Relaxed crystal structures

TbBr3 (P63/mmc), relaxed in r2SCAN+rVV10:
{"group": "P6_3/mmc", "cell": {"a": 9.625, "c": 3.748}, "sites": [["Tb", "2c", "1/3", "2/3", 0.25], ["Br", "6h", 0.7931, 0.5862, 0.25]]}

InCl3 (P63/mmc), relaxed in r2SCAN+rVV10:
{"group": "P6_3/mmc", "cell": {"a": 8.962, "c": 3.409}, "sites": [["In", "2c", "1/3", "2/3", 0.25], ["Cl", "6h", 0.7895, 0.579, 0.25]]}

PmCl3 (P63/mmc), relaxed in r2SCAN+rVV10:
{"group": "P6_3/mmc", "cell": {"a": 8.931, "c": 3.749}, "sites": [["Pm", "2c", "1/3", "2/3", 0.25], ["Cl", "6h", 0.7956, 0.5912, 0.25]]}

PmBr3 (P63/mmc), relaxed in r2SCAN+rVV10:
{"group": "P6_3/mmc", "cell": {"a": 9.611, "c": 3.868}, "sites": [["Pm", "2c", "1/3", "2/3", 0.25], ["Br", "6h", 0.7955, 0.591, 0.25]]}

AcI3 (P63/mmc), relaxed in r2SCAN+rVV10:
{"group": "P6_3/mmc", "cell": {"a": 10.537, "c": 4.409}, "sites": [["Ac", "2c", "1/3", "2/3", 0.25], ["I", "6h", 0.8003, 0.6006, 0.25]]}

ScBr3 (P63/mmc), relaxed in r2SCAN+rVV10:
{"group": "P6_3/mmc", "cell": {"a": 9.575, "c": 3.506}, "sites": [["Sc", "2c", "1/3", "2/3", 0.25], ["Br", "6h", 0.7879, 0.5758, 0.25]]}

LuI3 (P63/mmc), relaxed in r2SCAN+rVV10:
{"group": "P6_3/mmc", "cell": {"a": 10.524, "c": 3.907}, "sites": [["Lu", "2c", "1/3", "2/3", 0.25], ["I", "6h", 0.791, 0.582, 0.25]]}

PmI3 (P63/mmc), relaxed in r2SCAN+rVV10:
{"group": "P6_3/mmc", "cell": {"a": 10.572, "c": 4.087}, "sites": [["Pm", "2c", "1/3", "2/3", 0.25], ["I", "6h", 0.7949, 0.5898, 0.25]]}
